Relaxed structures: amorphous Si79Al21 oxynitride with 21% N

A learned potential made each cell by melting and quenching, and DFT then relaxed it at 0 K.

A cell of the glass, with its volume free (Al7N13O49Si29), relaxed in r2SCAN+rVV10:
98
Lattice="10.5495 0 0 0 10.5495 0 0 0 10.5495" pbc="T T T"
Al 4.417 2.539 0.092
N 8.318 2.931 0.228
O 9.865 9.639 0.173
N 0.805 3.862 0.546
O 2.204 6.034 0.451
O 2.859 10.049 0.549
Si 0.924 7.034 0.616
Si 5.039 7.599 0.647
O 5.646 3.786 0.713
Al 10.261 2.2 0.831
Si 2.557 1.039 0.954
O 7.647 9.641 1.205
O 1.133 1.345 1.527
N 3.906 1.737 1.65
Al 7.085 3.187 1.625
O 3.828 7.946 1.646
Si 9.285 10.057 1.606
O 6.277 7.604 1.702
N 1.252 8.294 1.709
O 6.566 1.559 1.782
Si 2.692 9.07 1.817
O 9.29 1.063 1.887
N 10.463 6.272 1.882
Si 0.467 4.636 2.049
Si 6.595 9.057 2.34
O 5.278 10.003 2.416
Si 5.21 1.08 2.476
O 9.722 3.732 2.619
Si 0.099 7.753 2.847
O 9.5 8.918 2.75
O 2.622 10.098 3.125
O 1.657 4.352 3.174
N 7.107 3.848 3.402
Si 8.742 3.758 3.939
O 7.034 8.931 3.869
N 5.321 1.701 4.1
Si 5.691 3.385 4.231
N 4.24 4.283 4.162
Si 1.993 0.501 4.269
Si 2.596 3.686 4.318
O 0.409 0.589 4.35
O 2.521 2.033 4.385
O 0.507 7.721 4.386
Al 4.351 6.086 4.469
O 3.241 7.319 4.5
O 8.961 2.36 4.753
O 9.201 5.059 4.832
O 5.844 6.395 5.174
O 8.782 10.228 5.233
Si 9.692 0.999 5.265
Al 1.915 7.989 5.325
Si 7.415 9.431 5.348
O 2.433 9.985 5.571
Si 5.474 1.291 5.717
O 2.073 4.329 5.743
O 6.371 10.543 5.97
O 6.094 2.925 6.062
O 7.457 8.123 6.295
Si 9.209 5.289 6.454
Si 6.592 6.759 6.54
O 4.127 1.167 6.605
O 10.086 1.223 6.799
N 7.502 5.279 6.879
O 1.702 7.54 6.947
O 10.274 4.147 6.958
Si 3.215 10.42 6.992
Si 1.358 4.148 7.199
O 9.692 6.66 7.194
Si 6.661 3.884 7.409
O 4.258 9.311 7.469
O 1.81 2.678 7.69
O 5.535 7.072 7.737
O 2.041 0.147 8.054
Al 9.257 1.489 8.253
N 7.844 3.009 8.343
O 5.373 4.254 8.336
Si 1.8 6.924 8.414
N 1.819 5.183 8.467
Si 4.593 8.129 8.525
Si 1.6 1.531 8.773
Si 9.554 6.85 8.842
O 3.185 7.532 9.001
N 8.008 0.443 9.07
O 8.342 7.836 9.202
O 0.091 1.651 9.418
O 9.434 5.278 9.362
N 0.506 7.347 9.504
O 5.636 1.757 9.646
Si 7.232 1.802 9.641
Si 8.261 4.233 9.644
O 7.024 5.227 9.879
O 5.308 8.622 9.923
Al 8.331 9.418 9.905
O 2.7 1.73 9.968
Si 5.401 4.82 9.955
O 3.615 4.048 10.098
Si 2.055 4.637 10.159
O 4.828 6.197 10.509

A cell of the glass, with its volume free (Al8N12O48Si27), relaxed in r2SCAN+rVV10:
95
Lattice="10.6541 0 0 0 10.6541 0 0 0 10.6541" pbc="T T T"
O 10.147 6.466 0.141
N 2.539 6.066 0.314
Si 3.581 4.638 0.612
N 5.008 5.5 0.568
O 6.779 7.346 0.551
O 3.955 8.522 0.569
Si 7.935 8.518 0.57
Al 2.145 8.882 0.555
O 1.203 1.597 0.819
Si 8.442 3.346 0.796
O 7.638 4.757 0.859
O 7.431 9.98 0.928
O 5.105 0.928 1.032
O 7.577 2.052 0.955
Si 6.495 5.863 1.222
Al 4.451 9.983 1.435
O 2.708 10.273 1.626
Si 10.328 7.125 1.684
Al 6.805 0.756 1.838
O 8.956 7.975 1.768
O 9.669 3.423 1.851
N 1.041 8.183 1.92
Si 1.725 0.839 2.146
O 2.844 4.355 2.125
Al 2.072 6.118 2.243
N 0.318 5.777 2.451
O 5.619 10.023 2.732
O 6.486 6.07 2.823
O 2.67 1.822 2.984
O 4.931 3.208 3.034
Si 10.113 4.469 3.034
O 0.682 0.002 3.068
Si 3.346 3.261 3.25
O 6.89 1.569 3.458
Si 0.896 9.064 3.476
O 8.828 5.229 3.583
O 2.95 6.459 3.661
Si 6.157 2.844 4.064
Si 7.375 5.619 4.107
O 0.288 3.639 4.164
O 4.745 8.201 4.215
Si 5.467 9.621 4.288
O 2.236 8.855 4.368
O 10.323 8.572 4.451
O 2.875 3.703 4.707
Si 3.301 7.636 4.667
N 6.802 4.213 4.796
O 6.885 9.439 5.015
O 4.5 0.046 5.051
O 7.471 6.863 5.134
Si 1.388 3.516 5.354
O 5.34 2.494 5.525
O 10.032 6.391 5.931
O 1.264 2.029 6.001
Si 10.122 8.023 5.999
Si 7.225 8.192 6.019
Si 4.773 1.116 6.216
O 3.495 7.21 6.213
O 1.339 4.716 6.449
Al 6.09 3.964 6.46
N 8.693 8.642 6.827
O 0.759 8.346 6.912
O 5.234 5.331 7.01
O 5.973 7.911 6.997
O 6.007 0.616 7.093
O 3.584 1.708 7.104
Si 10.627 5.376 7.063
Si 4.732 6.844 7.237
Si 1.998 1.354 7.303
O 2.067 10.397 7.351
N 9.749 3.983 7.51
N 7.115 3.107 7.777
Si 1.091 9.373 8.13
Si 6.835 1.443 8.221
Si 8.821 9.565 8.342
Si 8.333 4.089 8.423
O 10.333 10.132 8.407
N 0.122 6.282 8.509
O 7.967 0.303 8.558
N 1.276 1.963 8.677
O 4.226 7.1 8.725
Al 10.632 3.16 8.899
O 8.133 5.676 8.896
Si 9.332 6.766 9.304
O 5.792 1.648 9.422
N 8.656 8.356 9.61
O 1.615 8.834 9.568
O 8.994 3.298 9.83
O 3.214 0.827 9.946
Al 1.007 5.665 10.02
O 0.983 3.925 10.133
Si 2.083 2.158 10.159
Si 4.524 1.699 10.353
Al 4.188 6.959 10.407
N 3.544 3.114 10.528

A cell of the glass, with its volume free (Al8N14O51Si30), relaxed in r2SCAN+rVV10:
103
Lattice="10.9419 0 0 0 10.9419 0 0 0 10.9419" pbc="T T T"
Si 7.87 2.755 0.003
Si 2.928 3.044 0.042
Al 3.716 10.93 0.046
O 0.585 0.425 0.199
Si 8.751 5.474 0.404
O 8.821 3.879 0.729
O 2.613 9.814 0.753
O 7.806 1.443 0.933
O 10.068 6.166 0.947
N 5.682 8.407 0.863
O 1.877 5.822 1.012
Si 3.241 6.706 1.042
N 4.733 5.736 1.105
O 7.416 6.186 1.065
O 4.918 0.191 1.466
Si 6.013 6.834 1.582
O 0.693 8.021 1.585
Si 0.501 6.406 1.724
Si 0.35 0.258 1.812
N 3.072 3.219 1.756
O 9.748 10.814 1.835
Si 5.83 9.736 1.91
Si 1.955 8.989 1.983
Si 8.334 0.535 2.15
O 7.323 10.208 2.235
O 0.557 1.845 2.427
N 3.15 7.797 2.427
Al 4.195 4.513 2.508
Si 2.173 2.379 2.898
N 1.223 10.234 2.896
Si 4.49 0.406 3.165
N 0.4 5.621 3.224
O 5.729 7.165 3.176
N 4.911 9.692 3.409
O 5.538 4.12 3.512
N 2.98 1.024 3.588
O 5.738 1.345 3.644
N 8.553 1.435 3.598
Si 4.381 8.057 3.608
O 3.198 5.322 3.733
Al 10.317 2.107 4.02
O 1.592 3.316 4.108
Si 1.712 4.982 4.181
Si 1.701 0.043 4.52
Si 7.119 1.506 4.473
Si 10.335 5.523 4.638
O 9.798 3.792 4.667
O 0.296 0.868 4.847
N 9.099 6.519 4.986
Si 5.604 3.926 5.086
O 3.907 7.773 5.128
O 7.063 3.008 5.23
O 1.957 9.505 5.22
N 0.871 5.408 5.627
O 7.811 9.009 5.56
O 6.95 0.534 5.748
O 4.416 3.111 5.775
Al 8.636 3.511 6.009
O 6.019 5.193 5.981
Si 8.603 7.64 6.043
O 2.394 0.834 6.085
Si 2.874 8.532 6.14
Si 7.476 10.237 6.564
Al 3.6 1.997 6.763
O 9.178 2.091 6.84
O 1.973 7.486 6.979
O 7.289 7.078 7.137
O 9.662 8.279 7.129
Si 1.17 6.091 7.156
O 3.747 9.378 7.182
N 8.386 4.715 7.301
Si 6.864 5.437 7.345
Al 1.431 0.921 7.542
O 6.226 9.695 7.569
O 8.656 10.515 7.647
O 4.611 0.93 7.688
O 2.145 2.539 7.851
O 10.703 6.242 7.975
Si 4.679 10.329 8.083
O 2.005 5.092 8.151
Si 9.655 2.27 8.369
Si 9.623 5.11 8.404
Si 9.302 9.194 8.425
N 10.597 3.693 8.496
Al 6.75 8.156 8.453
O 10.821 1.064 8.565
O 6.028 5.115 8.645
Si 1.365 3.731 8.761
O 1.859 10.692 8.774
O 5.465 7.467 9.276
O 8.15 8.558 9.325
O 10.51 9.554 9.419
O 8.538 2.223 9.532
O 8.801 5.617 9.727
N 4.627 9.98 9.732
Si 0.524 10.811 9.651
O 3.825 4.024 10.097
Al 5.385 4.662 10.195
O 1.447 3.383 10.34
Si 4.708 8.4 10.328
O 3.206 1.527 10.606
O 3.337 7.558 10.613
O 6.447 3.441 10.791

A cell of the glass, with its volume free (Al7N13O49Si29), relaxed in r2SCAN+rVV10:
98
Lattice="10.7525 0 0 0 10.7525 0 0 0 10.7525" pbc="T T T"
O 10.748 0.846 0.182
Si 0.228 10.003 0.375
Al 7.062 0.199 0.565
O 9.312 5.934 0.741
O 1.639 6.368 0.677
Si 3.35 9.259 0.701
Si 9.565 4.366 1.004
Al 8.711 7.477 1.214
N 6.819 7.699 1.163
N 1.786 9.945 1.174
O 9.808 9.292 1.316
Si 4.647 2.285 1.369
O 5.879 1.198 1.558
O 0.331 4.203 1.587
O 3.27 1.568 1.726
O 8.434 3.749 1.973
Si 1.315 5.393 1.977
Si 2.072 0.602 2.168
N 4.265 8.915 2.17
O 4.962 3.568 2.255
O 4.847 6.224 2.316
Si 5.565 7.676 2.296
O 7.586 10.441 2.251
O 0.823 1.505 2.528
O 2.693 4.784 2.524
Si 4.252 4.857 2.923
Al 9.094 9.665 2.951
Si 6.61 0.825 3.091
O 0.606 6.257 3.122
O 9.17 7.726 3.062
O 2.752 0.005 3.613
Si 8.254 3.314 3.557
Si 4.13 9.773 3.64
O 6.152 7.975 3.814
O 5.416 10.741 3.801
Si 0.009 1.684 3.945
N 7.256 2.047 3.851
N 9.915 0.195 4.013
O 9.811 2.972 4.012
Si 10.401 7.12 4.067
O 7.808 4.667 4.345
O 0.539 8.455 4.409
O 4.484 4.747 4.483
O 8.108 9.41 4.728
O 1.163 1.863 5.064
O 3.905 9.018 5.067
Si 6.832 8.473 5.184
Al 2.39 0.731 5.362
Si 9.172 10.501 5.434
N 9.909 6.372 5.539
Al 8.25 5.626 5.649
Si 0.773 8.999 5.934
Si 4.425 4.59 6.075
O 7.278 7.149 6.052
N 4.013 0.726 6.185
O 6.054 9.421 6.224
O 1.825 10.116 6.191
O 8.515 0.899 6.318
O 10.084 9.601 6.422
Si 4.457 9.826 6.426
N 5.416 3.201 6.584
O 2.894 4.487 6.551
O 4.991 5.951 6.738
O 1.113 7.715 6.833
Si 10.636 6.678 7.081
O 7.524 4.957 7.249
Si 4.553 1.859 7.282
Al 6.429 6.426 7.525
Si 6.647 3.589 7.713
Si 8.547 1.016 7.924
O 0.522 5.449 7.893
Al 2.235 5.156 7.984
O 9.531 7.527 7.99
O 7.553 2.323 8.112
N 4.193 9.321 8.065
O 3.528 2.622 8.322
O 5.384 0.936 8.396
O 8.481 10.159 8.419
O 2.895 6.822 8.531
O 9.905 1.558 8.609
Si 4.214 7.818 8.85
Si 9.341 8.847 8.92
O 5.739 4.174 8.964
N 5.883 7.303 9.011
Si 4.925 10.396 9.256
Si 4.23 3.618 9.432
N 3.054 4.766 9.749
O 10.743 9.246 9.685
O 8.379 8.159 10.102
Si 9.654 1.81 10.207
N 6.236 9.811 10.168
Si 2.789 6.353 10.291
Si 6.69 8.184 10.27
O 9.663 3.398 10.447
N 3.635 7.847 10.52
O 3.801 10.502 10.451
O 8.217 1.202 10.602
O 4.685 2.62 10.593
